Relaxed structures: Pnma NdRhO3(011) on Pnma LaBO3(011)

1 cell of NdRhO3(011) on 1 of LaBO3(011), with [100] along [100]; the film is strained by +2.8% and −0.3% in the plane and −1.8% along its normal. The learned potential PET-MAD placed the film on the substrate, for up to three pairs of terminations. DFT then relaxed up to 6 Å on each side of the interface, with the rest of the substrate held and the rest of the film rigid, and the same atoms of each slab alone.

The interface (20 B, 20 La, 20 Nd, 120 O and 20 Rh atoms), relaxed in r2SCAN+rVV10:
200
Lattice="5.8061 0 0 0 9.6911 0 0 0 56" pbc="T T F"
O 0.727 4.837 6.763
O 2.171 9.682 6.763
La 1.467 2.445 6.937
La 1.441 7.288 6.937
O 5.331 1.282 7.502
O 3.381 3.667 7.533
O 3.382 6.127 7.501
O 5.33 8.512 7.532
B 5.327 0.061 8.12
B 0.54 4.844 8.108
B 3.384 4.907 8.122
B 2.359 9.689 8.107
O 2.374 1.191 8.811
O 0.569 3.669 8.845
O 0.53 6.037 8.811
O 2.335 8.514 8.844
O 5.257 0.079 9.518
O 3.453 4.925 9.519
La 4.335 2.51 9.609
La 4.377 7.358 9.608
La 1.395 0.188 11.043
La 1.51 5.034 11.044
O 2.369 2.578 11.181
O 0.535 7.423 11.181
O 5.233 3.931 11.735
O 3.476 8.776 11.735
O 5.295 1.551 11.816
O 3.414 6.396 11.816
B 5.318 2.768 12.457
B 3.391 7.614 12.457
B 2.415 2.611 12.554
B 0.488 7.457 12.554
O 2.392 3.829 13.195
O 0.511 8.674 13.195
O 2.33 1.448 13.275
O 0.573 6.294 13.275
O 5.295 2.801 13.832
O 3.414 7.647 13.832
La 4.394 0.348 13.958
La 4.315 5.194 13.958
La 1.412 2.878 15.394
La 1.491 7.724 15.394
O 0.511 0.425 15.52
O 2.392 5.271 15.52
O 3.476 1.778 16.076
O 5.233 6.623 16.076
O 5.295 4.243 16.157
O 3.414 9.089 16.157
B 3.391 0.615 16.798
B 5.318 5.461 16.798
B 0.488 0.458 16.895
B 2.415 5.304 16.895
O 0.511 1.676 17.536
O 2.392 6.521 17.536
O 2.33 4.141 17.616
O 0.573 8.987 17.616
O 3.414 0.648 18.173
O 5.295 5.494 18.173
La 4.394 3.041 18.299
La 4.315 7.886 18.299
La 1.491 0.725 19.735
La 1.412 5.571 19.735
O 0.511 3.118 19.861
O 2.392 7.963 19.861
O 3.476 4.471 20.417
O 5.233 9.316 20.417
O 3.414 2.091 20.498
O 5.295 6.936 20.498
B 3.391 3.308 21.139
B 5.318 8.153 21.139
B 0.488 3.151 21.236
B 2.415 7.996 21.236
O 0.511 4.368 21.877
O 2.392 9.214 21.877
O 0.573 1.988 21.957
O 2.33 6.834 21.957
O 3.389 3.363 22.513
O 5.295 8.18 22.516
La 4.323 0.881 22.649
La 4.393 5.732 22.671
La 1.391 3.284 24.035
La 1.55 8.223 24.058
O 2.416 0.966 24.204
O 0.545 5.881 24.216
O 5.055 2.309 24.559
O 3.652 7.058 24.803
O 5.505 0.027 24.883
O 3.054 4.806 25.126
B 5.213 1.276 25.428
B 2.257 0.813 25.59
B 0.473 5.667 25.552
B 3.473 6.004 25.648
O 0.067 4.447 26.047
O 2.475 9.269 26.099
O 1.799 1.933 26.253
O 0.767 6.654 26.495
O 4.906 1.382 26.773
La 4.776 8.561 26.939
O 3.787 6.141 27.033
La 3.477 3.39 27.077
Rh 5.662 5.338 27.886
O 1.632 4.416 28.338
O 0.761 9.112 28.411
Nd 0.536 1.878 28.705
Nd 2.175 7.094 28.852
O 4.711 3.902 29.02
O 3.812 8.731 29.051
O 2.754 1.906 29.171
O 5.775 6.52 29.514
Rh 2.781 3.753 29.982
Rh 5.551 8.462 30.039
O 5.511 0.787 30.559
O 2.95 5.721 30.567
Nd 3.172 0.456 31.028
O 1.046 3.442 31.018
O 1.607 8.304 31.008
Nd 5.197 5.161 31.261
O 3.877 3.03 31.572
O 4.449 7.93 31.681
Rh 5.657 2.111 32.125
Rh 2.735 6.986 32.156
O 1.599 1.184 32.697
O 0.989 6.022 32.724
Nd 0.262 8.697 33.148
Nd 2.308 3.83 33.166
O 4.508 0.817 33.262
O 3.848 5.64 33.297
O 0.021 3.456 33.688
O 2.536 8.299 33.689
Rh 2.73 0.533 34.315
Rh 5.635 5.381 34.316
O 2.922 2.462 34.943
O 5.446 7.309 34.945
O 0.953 0.249 35.33
O 1.605 5.093 35.331
Nd 5.21 2.087 35.49
Nd 3.156 6.934 35.49
O 4.502 4.684 35.909
O 3.858 9.523 35.908
Rh 2.731 3.825 36.478
Rh 5.635 8.67 36.478
O 0.949 2.976 37.048
O 1.61 7.82 37.047
Nd 2.309 0.718 37.461
Nd 0.249 5.562 37.462
O 3.857 2.557 37.628
O 4.51 7.404 37.631
O 0.021 0.344 38.011
O 2.536 5.187 38.012
Rh 5.635 2.269 38.639
Rh 2.73 7.113 38.638
O 5.446 4.197 39.268
O 2.922 9.042 39.266
O 1.605 1.982 39.653
O 0.953 6.829 39.652
Nd 3.156 3.822 39.813
Nd 5.21 8.667 39.813
O 4.502 1.573 40.231
O 3.858 6.412 40.231
Rh 2.731 0.713 40.801
Rh 5.635 5.559 40.801
O 1.61 4.709 41.369
O 0.949 9.556 41.37
Nd 0.249 2.45 41.784
Nd 2.309 7.298 41.783
O 4.51 4.292 41.953
O 3.857 9.137 41.951
O 2.536 2.076 42.335
O 0.021 6.924 42.334
Rh 2.73 4.002 42.961
Rh 5.635 8.849 42.962
O 5.446 1.086 43.59
O 2.922 5.931 43.589
O 0.953 3.718 43.975
O 1.605 8.561 43.976
Nd 3.131 0.693 44.175
Nd 5.256 5.579 44.194
O 3.899 3.326 44.548
O 4.498 8.167 44.57
Rh 5.654 2.397 45.172
Rh 2.732 7.243 45.165
O 1.593 1.515 45.761
O 1.001 6.299 45.909
Nd 2.324 4.113 46.086
O 3.873 5.942 46.282
Nd 0.224 8.844 46.335
O 4.597 1.123 46.357
O 2.655 8.598 46.703
O 0.011 3.663 46.817
Rh 2.745 0.89 47.374
Rh 5.508 5.672 47.535
O 3.041 2.772 48.032
O 5.375 7.54 48.164
O 1.092 0.435 48.334
Nd 5.389 2.091 48.511
Nd 3.228 7.755 48.717
O 3.925 0.222 48.859
Rh 2.586 4.397 48.991
O 4.27 5.185 49.047
O 1.025 5.29 48.962

The strained slab of Pnma NdRhO3(011) alone (20 Nd, 60 O and 20 Rh atoms), relaxed in r2SCAN+rVV10:
100
Lattice="5.8061 0 0 0 9.6911 0 0 0 34.56" pbc="T T F"
O 1.296 4.026 6.987
O 3.86 4.031 7.049
O 0.939 9.025 7.035
Rh 5.447 4.866 7.052
Nd 0.39 1.48 7.308
Nd 2.407 7.285 7.567
O 3.937 8.885 7.699
O 2.47 1.735 7.951
O 0.102 6.493 8.04
Rh 2.582 3.639 8.489
Rh 5.606 8.407 8.615
O 2.937 5.647 9.157
O 5.522 0.714 9.278
O 1.67 8.244 9.633
Nd 3.183 0.439 9.724
O 0.98 3.446 9.751
Nd 5.185 5.217 9.941
O 3.892 3.072 10.105
O 4.503 7.817 10.258
Rh 5.635 2.104 10.79
Rh 2.749 6.939 10.788
O 1.587 1.174 11.364
O 0.992 6.031 11.39
Nd 2.319 3.786 11.781
Nd 0.262 8.663 11.784
O 4.497 0.771 11.924
O 3.837 5.604 11.966
O 0.019 3.421 12.336
O 2.535 8.264 12.337
Rh 2.728 0.499 12.963
Rh 5.634 5.346 12.964
O 2.92 2.428 13.591
O 5.444 7.275 13.593
O 0.951 0.215 13.977
O 1.603 5.059 13.978
Nd 5.208 2.053 14.138
Nd 3.155 6.899 14.138
O 4.5 4.65 14.557
O 3.857 9.489 14.556
Rh 2.729 3.79 15.126
Rh 5.633 8.636 15.126
O 0.947 2.942 15.696
O 1.609 7.786 15.694
Nd 2.308 0.684 16.109
Nd 0.248 5.527 16.109
O 3.856 2.523 16.276
O 4.508 7.369 16.279
O 0.019 0.31 16.659
O 2.535 5.153 16.66
Rh 5.634 2.235 17.287
Rh 2.728 7.079 17.286
O 5.444 4.163 17.916
O 2.92 9.008 17.914
O 1.603 1.947 18.301
O 0.951 6.795 18.3
Nd 3.155 3.788 18.461
Nd 5.208 8.633 18.461
O 4.5 1.539 18.879
O 3.857 6.377 18.879
Rh 2.729 0.679 19.449
Rh 5.633 5.524 19.449
O 1.609 4.674 20.017
O 0.947 9.521 20.018
Nd 0.248 2.416 20.432
Nd 2.308 7.264 20.431
O 4.508 4.258 20.601
O 3.856 9.102 20.599
O 2.535 2.042 20.983
O 0.019 6.89 20.982
Rh 2.728 3.967 21.608
Rh 5.634 8.815 21.61
O 5.444 1.052 22.238
O 2.92 5.897 22.237
O 0.951 3.683 22.623
O 1.603 8.527 22.624
Nd 3.13 0.659 22.823
Nd 5.254 5.545 22.842
O 3.898 3.291 23.196
O 4.496 8.133 23.218
Rh 5.653 2.363 23.82
Rh 2.731 7.209 23.813
O 1.592 1.481 24.409
O 1 6.265 24.557
Nd 2.322 4.079 24.734
O 3.872 5.908 24.93
O 4.595 1.089 25.005
Nd 0.222 8.81 24.983
O 2.654 8.563 25.351
O 0.01 3.629 25.465
Rh 2.743 0.856 26.021
Rh 5.506 5.638 26.183
O 3.039 2.737 26.68
O 5.373 7.506 26.812
O 1.09 0.401 26.982
Nd 5.387 2.056 27.159
Nd 3.226 7.721 27.365
O 3.923 0.188 27.507
Rh 2.584 4.363 27.639
O 1.023 5.256 27.61
O 4.269 5.151 27.695

The interface (20 B, 20 La, 20 Nd, 120 O and 20 Rh atoms), relaxed in r2SCAN+rVV10:
200
Lattice="5.8061 0 0 0 9.6911 0 0 0 56" pbc="T T F"
O 0.727 4.837 6.771
O 2.171 9.682 6.771
La 1.467 2.445 6.945
La 1.441 7.288 6.945
O 5.331 1.282 7.51
O 3.381 3.667 7.542
O 3.382 6.127 7.509
O 5.33 8.512 7.54
B 5.327 0.061 8.129
B 0.54 4.844 8.116
B 3.384 4.907 8.13
B 2.359 9.689 8.116
O 2.374 1.191 8.819
O 0.53 6.037 8.819
O 0.569 3.669 8.853
O 2.335 8.514 8.852
O 5.257 0.079 9.526
O 3.453 4.925 9.527
La 4.335 2.51 9.617
La 4.377 7.358 9.616
La 1.395 0.188 11.051
La 1.51 5.034 11.053
O 2.369 2.578 11.189
O 0.535 7.423 11.189
O 5.233 3.931 11.744
O 3.476 8.776 11.744
O 5.295 1.551 11.824
O 3.414 6.396 11.824
B 5.318 2.768 12.465
B 3.391 7.614 12.465
B 2.415 2.611 12.562
B 0.488 7.457 12.562
O 2.392 3.829 13.203
O 0.511 8.674 13.203
O 2.33 1.448 13.283
O 0.573 6.294 13.283
O 5.295 2.801 13.84
O 3.414 7.647 13.84
La 4.394 0.348 13.966
La 4.315 5.194 13.966
La 1.412 2.878 15.402
La 1.491 7.724 15.402
O 0.511 0.425 15.528
O 2.392 5.271 15.528
O 3.476 1.778 16.085
O 5.233 6.623 16.085
O 5.295 4.243 16.165
O 3.414 9.089 16.165
B 3.391 0.615 16.806
B 5.318 5.461 16.806
B 0.488 0.458 16.903
B 2.415 5.304 16.903
O 0.511 1.676 17.544
O 2.392 6.521 17.544
O 2.33 4.141 17.624
O 0.573 8.987 17.624
O 3.414 0.648 18.181
O 5.295 5.494 18.181
La 4.394 3.041 18.307
La 4.315 7.886 18.307
La 1.491 0.725 19.743
La 1.412 5.571 19.743
O 0.511 3.118 19.869
O 2.392 7.963 19.869
O 3.476 4.471 20.426
O 5.233 9.316 20.426
O 3.414 2.091 20.506
O 5.295 6.936 20.506
B 3.391 3.308 21.147
B 5.318 8.153 21.147
B 0.488 3.151 21.244
B 2.415 7.996 21.244
O 0.511 4.368 21.885
O 2.392 9.214 21.885
O 0.573 1.988 21.965
O 2.33 6.834 21.965
O 3.443 3.327 22.518
O 5.332 8.202 22.524
La 4.298 0.885 22.666
La 4.41 5.749 22.66
La 1.441 3.303 24.022
La 1.386 8.311 24.116
O 2.408 0.971 24.353
O 0.536 5.836 24.42
O 3.473 7.225 24.545
O 5.268 2.011 24.6
O 3.311 4.864 24.739
B 3.053 6.125 25.237
O 5.365 9.433 25.233
B 5.26 1.068 25.59
B 2.423 1.005 25.748
B 0.367 5.49 25.746
O 0.477 4.146 26.086
O 2.317 2.269 26.345
O 2.551 6.275 26.497
O 2.49 9.566 26.461
O 5.716 6.312 26.714
O 5.081 1.429 26.922
La 3.883 4.171 27.057
La 4.238 8.059 27.112
Rh 0.752 2.719 27.666
O 3.831 5.962 28.692
O 2.123 3.88 28.785
O 4.984 3.081 28.935
Nd 1.449 6.314 28.867
O 5.706 8.169 28.891
Nd 3.512 1.141 28.992
O 1.257 1.388 28.974
O 2.756 8.489 29.206
Rh 3.906 4.483 30.017
Rh 1.055 9.343 30.016
O 5.721 5.33 30.516
O 5.049 0.478 30.591
Nd 4.335 7.573 30.84
Nd 0.621 2.724 30.931
O 2.753 5.808 31.062
O 2.22 0.944 31.179
O 4.15 3.098 31.544
O 0.829 7.933 31.474
Rh 1.019 6.005 32.124
Rh 3.961 1.162 32.178
O 3.767 8.885 32.738
O 1.238 4.068 32.754
O 5.756 1.398 33.148
O 5.065 6.236 33.154
Nd 3.51 4.446 33.333
Nd 1.478 9.27 33.295
O 2.813 1.861 33.722
O 2.17 6.713 33.721
Rh 1.042 2.72 34.291
Rh 3.946 7.566 34.291
O 5.066 3.569 34.861
O 5.727 8.416 34.86
Nd 4.366 0.983 35.275
Nd 0.62 5.827 35.274
O 2.168 3.988 35.441
O 2.821 8.832 35.444
O 0.847 1.358 35.825
O 4.138 6.201 35.824
Rh 3.946 4.276 36.452
Rh 1.041 9.123 36.451
O 3.757 2.348 37.081
O 1.233 7.194 37.079
O 5.722 4.564 37.466
O 5.07 9.407 37.465
Nd 1.467 2.723 37.626
Nd 3.521 7.569 37.626
O 2.17 0.133 38.044
O 2.813 4.972 38.044
Rh 3.946 0.986 38.614
Rh 1.042 5.832 38.614
O 5.727 1.836 39.182
O 5.066 6.68 39.184
Nd 4.366 4.095 39.597
Nd 0.62 8.938 39.596
O 2.821 2.253 39.766
O 2.168 7.099 39.764
O 0.847 4.469 40.148
O 4.138 9.312 40.147
Rh 1.041 2.544 40.774
Rh 3.946 7.387 40.775
O 1.233 0.614 41.402
O 3.757 5.459 41.403
O 5.07 2.827 41.788
O 5.722 7.675 41.789
Nd 3.521 0.989 41.949
Nd 1.467 5.834 41.949
O 2.17 3.245 42.367
O 2.813 8.083 42.367
Rh 3.946 4.098 42.937
Rh 1.042 8.943 42.937
O 5.066 0.101 43.506
O 5.727 4.948 43.505
Nd 0.62 2.358 43.919
Nd 4.366 7.206 43.92
O 2.148 0.532 44.106
O 2.829 5.384 44.102
O 4.083 2.663 44.389
O 0.884 7.622 44.509
Rh 3.912 0.755 45.145
Rh 1.045 5.631 45.119
O 1.197 3.726 45.798
O 3.757 8.517 45.79
O 5.643 1.122 46.183
Nd 3.581 4.023 46.17
O 5.152 5.832 46.221
Nd 1.394 8.97 46.539
O 2.158 6.211 46.731
O 2.82 1.505 46.79
Rh 3.942 7.163 47.33
Rh 0.949 2.392 47.438
O 5.147 3.504 48.011
O 5.58 8 48.041
Nd 4.349 0.474 48.414
Nd 0.629 5.716 48.354
O 2.845 8.399 48.378
O 0.756 0.866 48.621
O 1.875 3.395 48.889
O 4.085 5.905 48.944
Rh 3.564 4.074 49.052

The strained slab of Pnma NdRhO3(011) alone (20 Nd, 60 O and 20 Rh atoms), relaxed in r2SCAN+rVV10:
100
Lattice="5.8061 0 0 0 9.6911 0 0 0 34.56" pbc="T T F"
O 1.207 0.911 7.04
Rh 0.709 2.695 6.983
O 4.755 3.297 7.129
O 3.667 5.944 7.389
Nd 3.787 0.568 7.534
O 5.482 8.334 7.629
Nd 1.462 6.342 7.743
O 1.919 3.9 7.916
O 2.629 8.385 8.015
Rh 3.834 4.376 8.549
Rh 1.028 9.414 8.628
O 5.177 0.781 9.238
O 5.648 5.318 9.218
O 2.386 1.069 9.524
Nd 4.317 7.422 9.508
Nd 0.706 2.811 9.801
O 2.739 5.697 9.803
O 0.796 7.986 10.125
O 4.176 3.119 10.218
Rh 3.969 1.213 10.814
Rh 0.997 6.043 10.825
O 3.746 8.884 11.375
O 1.232 4.165 11.546
O 5.752 1.382 11.853
O 5.051 6.26 11.852
Nd 3.526 4.46 12.004
Nd 1.478 9.238 11.975
O 2.803 1.866 12.406
O 2.16 6.719 12.405
Rh 1.032 2.726 12.975
Rh 3.936 7.572 12.975
O 5.056 3.575 13.545
O 5.717 8.422 13.543
Nd 4.356 0.989 13.958
Nd 0.61 5.832 13.958
O 2.158 3.994 14.125
O 2.811 8.838 14.128
O 0.837 1.363 14.509
O 4.128 6.206 14.508
Rh 3.936 4.281 15.136
Rh 1.031 9.129 15.135
O 3.747 2.353 15.764
O 1.223 7.199 15.763
O 5.06 9.413 16.149
O 5.712 4.569 16.15
Nd 1.457 2.728 16.31
Nd 3.511 7.575 16.31
O 2.16 0.139 16.728
O 2.803 4.977 16.728
Rh 3.936 0.992 17.298
Rh 1.032 5.837 17.298
O 5.717 1.842 17.866
O 5.056 6.686 17.867
Nd 4.356 4.1 18.281
Nd 0.61 8.944 18.28
O 2.158 7.105 18.448
O 2.811 2.258 18.45
O 0.837 4.475 18.832
O 4.128 9.318 18.831
Rh 1.031 2.549 19.457
Rh 3.936 7.392 19.459
O 1.223 0.62 20.086
O 3.747 5.464 20.087
O 5.06 2.833 20.472
O 5.712 7.68 20.473
Nd 3.511 0.995 20.633
Nd 1.457 5.84 20.633
O 2.16 3.25 21.05
O 2.803 8.089 21.051
Rh 3.936 4.103 21.621
Rh 1.032 8.949 21.621
O 5.056 0.106 22.19
O 5.717 4.953 22.189
Nd 0.61 2.364 22.603
Nd 4.356 7.211 22.604
O 2.138 0.538 22.79
O 2.819 5.39 22.786
O 4.073 2.668 23.073
O 0.874 7.627 23.193
Rh 3.902 0.76 23.829
Rh 1.035 5.637 23.803
O 1.187 3.732 24.482
O 3.747 8.522 24.473
O 5.633 1.127 24.867
Nd 3.571 4.028 24.854
O 5.142 5.837 24.905
Nd 1.384 8.976 25.223
O 2.148 6.216 25.415
O 2.81 1.51 25.474
Rh 3.932 7.169 26.014
Rh 0.939 2.398 26.122
O 5.137 3.51 26.695
O 5.57 8.005 26.725
Nd 0.619 5.722 27.037
Nd 4.339 0.479 27.098
O 2.835 8.405 27.062
O 0.746 0.871 27.305
O 1.865 3.401 27.573
O 4.075 5.91 27.627
Rh 3.555 4.08 27.736

The interface (20 B, 20 La, 20 Nd, 120 O and 20 Rh atoms), relaxed in r2SCAN+rVV10:
200
Lattice="5.8061 0 0 0 9.6911 0 0 0 57.6" pbc="T T F"
O 0.727 4.837 6.999
O 2.171 9.682 6.999
La 1.467 2.445 7.173
La 1.441 7.288 7.173
O 5.331 1.282 7.738
O 3.382 6.127 7.737
O 3.381 3.667 7.77
O 5.33 8.512 7.768
B 0.54 4.844 8.344
B 2.359 9.689 8.344
B 5.327 0.061 8.357
B 3.384 4.907 8.358
O 2.374 1.191 9.047
O 0.53 6.037 9.047
O 0.569 3.669 9.082
O 2.335 8.514 9.081
O 5.257 0.079 9.755
La 4.335 2.51 9.845
O 3.453 4.925 9.755
La 4.377 7.358 9.844
La 1.395 0.188 11.279
La 1.51 5.034 11.281
O 2.369 2.578 11.417
O 0.535 7.423 11.418
O 5.233 3.931 11.972
O 3.476 8.776 11.972
O 5.295 1.551 12.052
O 3.414 6.396 12.052
B 5.318 2.768 12.693
B 3.391 7.614 12.693
B 2.415 2.611 12.79
B 0.488 7.457 12.79
O 2.392 3.829 13.431
O 0.511 8.674 13.431
O 2.33 1.448 13.511
O 0.573 6.294 13.511
O 5.295 2.801 14.068
O 3.414 7.647 14.068
La 4.394 0.348 14.194
La 4.315 5.194 14.194
La 1.412 2.878 15.63
La 1.491 7.724 15.63
O 0.511 0.425 15.756
O 2.392 5.271 15.756
O 3.476 1.778 16.313
O 5.233 6.623 16.313
O 5.295 4.243 16.393
O 3.414 9.089 16.393
B 3.391 0.615 17.034
B 5.318 5.461 17.034
B 0.488 0.458 17.131
B 2.415 5.304 17.131
O 0.511 1.676 17.772
O 2.392 6.521 17.772
O 2.33 4.141 17.853
O 0.573 8.987 17.853
O 3.414 0.648 18.409
O 5.295 5.494 18.409
La 4.394 3.041 18.535
La 4.315 7.886 18.535
La 1.491 0.725 19.971
La 1.412 5.571 19.971
O 0.511 3.118 20.097
O 2.392 7.963 20.097
O 3.414 2.091 20.734
O 3.476 4.471 20.654
O 5.295 6.936 20.734
O 5.233 9.316 20.654
B 3.391 3.308 21.375
B 5.318 8.153 21.375
B 0.488 3.151 21.472
B 2.415 7.996 21.472
O 0.511 4.368 22.113
O 2.392 9.214 22.113
O 0.573 1.988 22.194
O 2.33 6.834 22.194
O 5.204 8.189 22.742
O 3.458 3.329 22.757
La 4.287 0.909 22.872
La 4.452 5.735 22.937
O 0.715 5.575 24.263
La 1.286 8.364 24.254
La 1.642 3.438 24.382
O 2.473 0.939 24.772
O 5.28 0.086 24.986
O 5.394 2.444 25.189
O 3.497 4.9 25.21
O 2.758 7.15 25.434
B 0.3 5.95 25.518
O 5.387 7.094 25.471
B 5.261 1.211 25.753
B 3.134 5.966 26.006
B 2.438 1.248 26.128
O 2.61 2.53 26.547
O 0.585 5.163 26.602
O 2.231 0.239 27.056
O 4.978 1.071 27.107
La 4.184 8.329 27.079
La 4.637 3.762 27.227
O 3.319 5.935 27.382
O 0.495 7.884 27.835
Rh 0.6 0.117 28.334
O 0.794 2.099 28.747
Nd 1.233 6.119 29.006
Nd 3.036 1.624 29.262
O 5.383 4.553 29.29
O 4.693 9.542 29.382
O 2.481 4.042 29.605
O 1.948 9.241 29.786
Rh 0.734 3.271 30.346
Rh 3.622 8.107 30.383
O 5.332 7.063 30.772
O 4.702 2.366 30.867
Nd 4.007 4.871 31.221
O 2.408 6.676 31.213
Nd 0.279 0.165 31.338
O 1.844 1.915 31.443
O 0.494 4.548 31.912
O 3.77 9.4 31.925
Rh 3.597 1.646 32.439
Rh 0.68 6.478 32.381
O 3.425 3.579 33.103
O 0.894 8.435 33.066
O 5.372 1.434 33.485
O 4.732 6.284 33.471
Nd 1.135 3.22 33.653
Nd 3.142 8.028 33.678
O 2.465 0.967 34.037
O 1.822 5.805 34.036
Rh 0.694 0.107 34.606
Rh 3.598 4.952 34.606
O 5.379 4.102 35.175
O 4.718 8.949 35.176
Nd 4.018 1.844 35.589
Nd 0.272 6.691 35.589
O 2.473 3.686 35.759
O 1.82 8.53 35.756
O 0.499 1.469 36.14
O 3.79 6.318 36.139
Rh 0.693 3.395 36.766
Rh 3.599 8.243 36.767
O 3.409 0.48 37.395
O 0.885 5.324 37.394
O 4.722 3.111 37.78
O 5.374 7.955 37.781
Nd 1.119 0.104 37.941
Nd 3.173 4.949 37.941
O 1.822 2.694 38.359
O 2.465 7.547 38.359
Rh 3.598 1.841 38.929
Rh 0.694 6.687 38.929
O 5.379 0.991 39.497
O 4.718 5.838 39.498
Nd 0.272 3.58 39.911
Nd 4.018 8.424 39.912
O 2.473 0.575 40.081
O 1.82 5.419 40.079
O 3.79 3.206 40.462
O 0.499 8.049 40.463
Rh 0.693 0.284 41.089
Rh 3.599 5.131 41.09
O 0.885 2.213 41.717
O 3.409 7.059 41.718
O 4.722 0 42.103
O 5.374 4.843 42.104
Nd 3.173 1.838 42.264
Nd 1.119 6.684 42.264
O 2.465 4.435 42.682
O 1.822 9.274 42.681
Rh 0.694 3.575 43.252
Rh 3.598 8.421 43.252
O 4.718 2.727 43.821
O 5.379 7.571 43.82
Nd 0.272 0.469 44.234
Nd 4.018 5.312 44.235
O 1.813 2.283 44.449
O 2.504 7.143 44.44
O 3.763 0.075 44.818
O 0.556 4.956 44.756
Rh 0.711 6.906 45.432
Rh 3.582 2.029 45.512
O 0.923 8.821 46.032
O 3.388 3.971 46.088
O 4.818 6.576 46.508
Nd 3.292 8.348 46.645
Nd 0.99 3.624 46.66
O 5.264 1.718 46.765
O 1.767 6.247 47.027
O 2.375 1.458 47.12
Rh 3.539 5.331 47.635
Rh 0.728 0.311 47.668
O 5.178 4.419 48.374
O 5.105 8.806 48.377
O 2.278 4.169 48.662
Nd 3.82 2.44 48.761
Nd 0.307 6.59 48.832
O 1.823 8.703 48.765
O 3.754 6.765 49.087
Rh 3.558 8.888 49.516
O 3.756 0.802 50.39

The strained slab of Pnma NdRhO3(011) alone (20 Nd, 60 O and 20 Rh atoms), relaxed in r2SCAN+rVV10:
100
Lattice="5.8061 0 0 0 9.6911 0 0 0 36" pbc="T T F"
O 1.127 7.821 6.787
Rh 0.621 9.41 7.573
O 0.834 1.848 7.938
O 4.659 9.671 8.233
Nd 3.14 1.988 8.282
O 5.223 4.531 8.351
Nd 1.007 6.167 8.366
O 2.336 4.21 8.683
O 2.144 9.519 8.839
Rh 0.646 3.308 9.381
Rh 3.647 8.348 9.363
O 5.305 7.176 9.86
O 4.67 2.42 9.97
Nd 3.961 5.008 10.297
O 2.42 6.879 10.284
Nd 0.347 0.335 10.374
O 1.889 2.061 10.537
O 0.478 4.677 10.909
O 3.868 9.474 10.994
Rh 3.619 1.723 11.541
Rh 0.691 6.612 11.47
O 0.914 8.566 12.111
O 3.443 3.673 12.169
O 4.741 6.382 12.543
O 5.407 1.531 12.55
Nd 1.139 3.348 12.687
Nd 3.158 8.133 12.743
O 2.474 1.059 13.109
O 1.831 5.897 13.108
Rh 0.703 0.199 13.679
Rh 3.607 5.044 13.679
O 5.389 4.194 14.247
O 4.727 9.041 14.248
Nd 4.028 1.936 14.662
Nd 0.282 6.784 14.661
O 2.482 3.778 14.831
O 1.83 8.622 14.828
O 0.509 1.562 15.212
O 3.8 6.41 15.212
Rh 0.702 3.487 15.838
Rh 3.608 8.335 15.839
O 3.418 0.572 16.468
O 0.894 5.417 16.466
O 4.732 3.203 16.853
O 5.383 8.047 16.854
Nd 1.129 0.197 17.013
Nd 3.182 5.041 17.014
O 1.831 2.786 17.431
O 2.474 7.639 17.432
Rh 3.607 1.933 18.001
Rh 0.703 6.779 18.001
O 5.389 1.083 18.57
O 4.727 5.93 18.571
Nd 0.282 3.672 18.984
Nd 4.028 8.516 18.985
O 2.482 0.667 19.154
O 1.83 5.511 19.151
O 3.8 3.298 19.534
O 0.509 8.141 19.535
Rh 0.702 0.376 20.161
Rh 3.608 5.224 20.162
O 0.894 2.305 20.789
O 3.418 7.152 20.791
O 4.732 0.092 21.175
O 5.383 4.936 21.176
Nd 3.182 1.93 21.336
Nd 1.129 6.777 21.336
O 2.474 4.527 21.755
O 1.831 9.366 21.754
Rh 0.703 3.667 22.324
Rh 3.607 8.513 22.324
O 4.727 2.819 22.894
O 5.389 7.663 22.892
Nd 0.282 0.561 23.307
Nd 4.028 5.405 23.307
O 1.823 2.375 23.521
O 2.513 7.236 23.512
O 0.565 5.048 23.828
O 3.773 0.168 23.89
Rh 0.721 6.998 24.505
Rh 3.591 2.121 24.584
O 0.932 8.913 25.105
O 3.397 4.064 25.16
O 4.827 6.668 25.581
Nd 1 3.716 25.733
Nd 3.302 8.441 25.718
O 5.273 1.81 25.838
O 1.777 6.34 26.099
O 2.384 1.55 26.193
Rh 0.738 0.403 26.74
Rh 3.548 5.423 26.708
O 5.187 4.511 27.447
O 5.115 8.898 27.449
O 2.288 4.261 27.735
Nd 3.83 2.532 27.834
O 1.833 8.795 27.838
Nd 0.317 6.682 27.904
O 3.764 6.857 28.159
Rh 3.568 8.981 28.589
O 3.766 0.894 29.462
